Relaxed point defects in Hg4TeS3 (Pmn21)

Each is one defect in a periodic cell, named by the atoms that it adds and removes. Nearby atoms may have rearranged, and its site needn't be the most stable one. Unless it was free, the lattice is the bulk crystal's, which may come from another functional.

P in place of one S atom (Hg24PS17Te6, charge +1), loosely relaxed in r2SCAN:
48
Lattice="0 7.4466 -7.0499 8.5907 0 -7.0499 -8.5907 -7.4466 -7.0499" pbc="T T T"
Hg 0.083 -1.503 -17.707
Te 0.013 1.252 -17.031
S -2.101 -2.498 -16.875
Hg -3.68 1.382 -14.66
Hg 0.027 1.898 -14.382
Hg 6.555 4.924 -14.414
Hg -2.088 -2.844 -14.325
Hg 4.316 1.365 -14.281
Hg -0.014 -6.281 -13.776
Te 3.901 -1.238 -13.465
Te -4.171 -1.128 -13.494
S -2.42 -5.178 -13.439
S 2.18 2.515 -13.307
S -2.113 2.666 -13.271
P 1.341 -4.262 -13.2
S 0.193 -2.516 -12.986
Hg 2.461 -4.755 -11.046
Hg -2.314 -4.823 -10.947
Hg 6.43 2.564 -10.889
Hg 4.308 -1.049 -10.71
Hg -3.876 -0.912 -10.727
Hg 2.209 2.615 -10.718
Hg -2.195 2.671 -10.604
Hg 4.428 6.313 -10.542
Hg 0.143 -1.763 -10.422
S -6.164 -2.454 -10.323
S -4.403 -6.084 -9.956
Te -0.018 1.071 -10.025
S -4.325 1.422 -9.857
S 4.308 1.381 -9.942
S 2.21 5.024 -9.877
S -2.195 -2.521 -9.736
S 2.381 -2.502 -9.643
Hg -6.204 -3.364 -8.099
Hg 4.011 1.324 -7.424
Hg 2.019 5.025 -7.332
Hg -0.133 1.117 -7.23
Hg 2.057 -2.506 -7.09
Hg -2.265 -2.259 -7.101
S 1.964 2.538 -6.542
S -2.146 2.521 -6.395
S -0.043 -1.28 -6.297
Te 4.337 -1.202 -6.28
S -0.01 6.144 -6.266
Hg 2.037 2.468 -4.048
Hg 0.082 -1.28 -3.724
S -2.142 -2.357 -2.859
Te -0.007 1.281 -2.644

P in place of one S atom (Hg24PS17Te6, charge +3), loosely relaxed in r2SCAN:
48
Lattice="0 7.4466 -7.0499 8.5907 0 -7.0499 -8.5907 -7.4466 -7.0499" pbc="T T T"
Hg -0.128 -1.578 -18.011
Hg 2.129 2.632 -17.475
Te -0.047 1.052 -16.75
Hg 2.256 -1.966 -15.012
Hg -1.626 -2.839 -14.613
Hg -3.74 1.099 -14.572
Hg 4.334 1.325 -14.407
Hg 6.59 4.738 -14.39
Hg -0.636 -6.54 -14.074
Hg 0.018 1.979 -14.118
Te -3.983 -1.42 -13.542
S 2.271 2.576 -13.368
S -2.373 -4.968 -13.295
P 0.502 -2.711 -13.261
S -2.219 2.654 -13.335
S 1.387 -4.514 -13.046
Hg 0.209 -1.461 -11.13
Hg 6.348 2.475 -10.978
Hg -6.314 -4.866 -10.816
Hg -3.916 -1.018 -10.782
Hg 2.25 2.53 -10.779
Hg -2.116 -4.85 -10.722
Hg -2.253 2.628 -10.696
Hg 4.244 6.335 -10.666
S -6.326 -2.332 -10.325
Hg 4.277 -1.141 -10.16
Te -0.012 1.088 -9.999
S 6.367 4.909 -9.969
S -4.28 -6.096 -9.943
S -2.029 -2.452 -9.881
S -4.327 1.322 -9.911
S -2.135 5.011 -9.89
S 2.178 4.967 -9.937
S 4.306 1.36 -9.823
S 2.174 -2.436 -9.634
Hg -2.229 -2.383 -7.378
Hg 2.163 4.936 -7.401
Hg 4.022 1.491 -7.26
Hg 0.035 1.035 -7.173
Hg 1.975 -2.395 -7.075
S -2.116 2.392 -6.451
Te 4.385 -1.173 -6.392
S 0.036 6.051 -6.429
S -0.135 -1.327 -6.252
S 1.957 2.557 -6.342
Te -4.429 -1.187 -6.149
Hg 0.057 -1.271 -3.669
Te -0.003 1.332 -2.709

P in place of one S atom (Hg24PS17Te6, charge +2, atomic moments summing to 0.6 μB), loosely relaxed in r2SCAN:
48
Lattice="0 7.4466 -7.0499 8.5907 0 -7.0499 -8.5907 -7.4466 -7.0499" pbc="T T T"
Hg -0.082 -1.633 -17.949
Hg 2.12 2.638 -17.568
Te -0.089 1.059 -16.827
Hg 2.093 -1.994 -14.931
Hg -3.699 1.135 -14.586
Hg -1.767 -2.785 -14.461
Hg 4.36 1.368 -14.401
Hg 6.581 4.81 -14.385
Hg 0.056 1.883 -14.182
Hg -0.416 -6.444 -14.075
Te -4.084 -1.342 -13.512
S -2.412 -5.064 -13.366
S 2.271 2.549 -13.344
S -2.168 2.621 -13.3
P 0.426 -2.677 -13.219
S 1.329 -4.53 -13.055
Hg 0.219 -1.465 -11.044
Hg 6.352 2.506 -10.926
Hg -6.37 -4.85 -10.796
Hg -2.211 -4.826 -10.834
Hg -3.923 -0.981 -10.76
Hg 2.233 2.565 -10.762
Hg -2.23 2.629 -10.665
Hg 4.315 6.321 -10.637
Hg 4.308 -1.132 -10.434
S -6.278 -2.331 -10.268
Te -0.01 1.095 -9.97
S -4.313 -6.106 -9.927
S -2.048 -2.457 -9.898
S 4.295 1.348 -9.87
S -4.339 1.36 -9.917
S 6.388 4.907 -9.899
S -2.119 5.027 -9.886
S 2.202 4.979 -9.896
S 2.231 -2.432 -9.668
Hg -2.141 -2.446 -7.378
Hg 2.099 4.88 -7.368
Hg 4.009 1.431 -7.336
Hg -0.005 1.06 -7.151
Hg 2.025 -2.43 -7.108
Te 4.379 -1.185 -6.363
S -2.105 2.445 -6.415
S 0.041 6.08 -6.382
S -0.082 -1.327 -6.263
Te -4.39 -1.21 -6.268
S 1.978 2.523 -6.327
Hg 0.075 -1.319 -3.687
Te -0.004 1.297 -2.725

P in place of one S atom (Hg24PS17Te6, charge -1), relaxed in r2SCAN:
48
Lattice="0 7.4466 -7.0499 8.5907 0 -7.0499 -8.5907 -7.4466 -7.0499" pbc="T T T"
Hg 2.334 2.636 -18.039
Hg 0.031 -1.37 -17.847
S -2.151 -2.455 -16.918
Te 0.041 1.279 -16.905
Hg 1.935 -2.768 -14.429
Hg 6.515 4.819 -14.396
Hg -2.003 -2.67 -14.341
Hg 4.282 1.402 -14.305
Hg -4.419 1.515 -14.294
Hg -0.034 1.067 -14.129
Hg 0.16 -6.365 -14.033
Te -4.25 -1.248 -13.452
S -2.119 -5.06 -13.434
S -0.004 -1.346 -13.361
S -2.123 2.45 -13.429
S 2.101 2.458 -13.402
Hg -2.218 -4.849 -10.879
Hg -2.266 2.601 -10.88
Hg 2.284 2.59 -10.855
Hg 6.375 2.618 -10.851
Hg -6.313 -4.844 -10.824
Hg 0.057 -1.434 -10.779
Hg -4.238 -1.049 -10.656
Hg 4.324 -1.074 -10.633
Hg 4.351 6.377 -10.596
S -4.262 -6.08 -9.87
S -2.163 -2.458 -9.887
S -6.387 -2.42 -9.923
Te -0.001 1.246 -9.876
S 4.31 1.368 -9.853
S -2.168 4.989 -9.902
S 2.207 4.98 -9.878
S 2.211 -2.462 -9.842
S -4.29 1.374 -9.829
Hg -2.103 -2.6 -7.312
Hg 1.996 -2.6 -7.311
Hg 4.249 1.433 -7.261
Hg 2.033 4.886 -7.306
Hg 0 1.069 -7.073
P -6.491 -4.982 -6.364
Te -4.373 -1.255 -6.381
Te 4.273 -1.246 -6.35
S -2.12 2.444 -6.359
S 2.088 2.472 -6.351
S -0.036 -1.373 -6.319
S -0.048 6.037 -6.338
Hg 0.051 -1.405 -3.731
Te 0.002 1.232 -2.807

P in place of one S atom (Hg24PS17Te6, atomic moments summing to 0.7 μB), relaxed in r2SCAN:
48
Lattice="0 7.4466 -7.0499 8.5907 0 -7.0499 -8.5907 -7.4466 -7.0499" pbc="T T T"
Hg 0.008 -1.365 -17.869
S -2.153 -2.448 -16.92
Te 0.069 1.274 -16.915
Hg 1.993 -2.684 -14.478
Hg 6.517 4.821 -14.403
Hg -2.024 -2.64 -14.348
Hg 4.286 1.435 -14.328
Hg -4.398 1.561 -14.339
Hg -0.021 1.053 -14.143
Hg 0.148 -6.303 -14.045
Te -4.287 -1.188 -13.455
S -2.144 -5.018 -13.437
S 0.014 -1.39 -13.369
S -2.111 2.438 -13.438
S 2.109 2.435 -13.396
Hg 2.352 -4.773 -10.999
Hg -2.197 -4.864 -10.881
Hg -2.261 2.59 -10.877
Hg 6.374 2.627 -10.859
Hg -6.329 -4.878 -10.842
Hg 0.075 -1.428 -10.769
Hg 2.302 2.59 -10.845
Hg -4.216 -1.063 -10.653
Hg 4.327 -1.084 -10.608
Hg 4.336 6.367 -10.592
S -6.397 -2.43 -9.953
S -4.257 -6.074 -9.884
S -2.153 -2.466 -9.899
Te 0.006 1.242 -9.886
S 4.324 1.356 -9.859
S -2.164 4.974 -9.909
S 2.207 4.975 -9.871
S 2.213 -2.472 -9.825
S -4.302 1.364 -9.843
Hg -2.089 -2.599 -7.324
Hg 2.003 -2.612 -7.281
Hg 4.245 1.412 -7.272
Hg 2.006 4.881 -7.298
Hg 0.003 1.061 -7.082
P -6.472 -4.954 -6.366
Te -4.347 -1.248 -6.373
S -2.114 2.443 -6.367
S 2.09 2.479 -6.362
S -0.054 6.098 -6.357
S -0.032 -1.377 -6.321
Te 4.279 -1.249 -6.348
Hg 0.056 -1.413 -3.733
Te -0.009 1.227 -2.814

One Hg vacancy (Hg23S18Te6), relaxed in r2SCAN+rVV10:
47
Lattice="0 7.3951 -7.0142 8.5337 0 -7.0142 -8.5337 -7.3951 -7.0142" pbc="T T T"
Hg -0.117 -1.246 -17.573
Te 0.239 1.3 -16.565
Hg 2.218 -2.454 -14.399
Hg -2.057 -2.755 -14.323
Hg -4.418 1.393 -14.319
Hg -0.039 -6.276 -14.067
Hg 4.395 1.616 -14.132
Hg 6.397 5.004 -14.063
Hg -0.807 0.813 -13.88
S -0.017 -1.454 -13.377
Te 3.767 5.596 -13.407
S -2.177 -5.075 -13.253
Te -4.254 -1.232 -13.339
S -2.311 2.624 -13.273
S 2.74 3.381 -13.304
Hg 2.464 -4.62 -10.873
Hg 6.552 2.569 -10.917
Hg -6.1 -4.787 -10.781
Hg 0.095 -1.58 -10.777
Hg 2.45 2.776 -10.76
Hg 4.117 6.197 -10.654
Hg -2.014 -4.938 -10.628
Hg 4.101 -1.263 -10.567
Hg -2.134 2.642 -10.574
Hg -4.256 -1.011 -10.535
Te 0.185 1.213 -10.059
S 4.42 1.315 -9.95
S -4.165 -6.162 -9.866
S -2.168 -2.463 -9.894
S -6.361 -2.417 -9.92
S -4.216 1.388 -9.751
S 6.305 4.9 -9.85
S 1.997 5.041 -9.73
S 2.136 -2.469 -9.637
Hg 4.204 1.833 -7.56
Hg -1.762 -2.44 -7.391
Hg 0.08 0.919 -7.249
Hg 1.932 4.843 -7.189
S 0.265 -1.414 -6.38
S -1.814 2.493 -6.431
S -6.475 -4.837 -6.343
Te -4.148 -1.068 -6.348
S 2.141 2.408 -6.329
S -0.049 6.114 -6.172
Hg -0.238 -1.363 -3.949
Te 0.164 1.207 -2.807
S -2.196 -2.361 -2.716
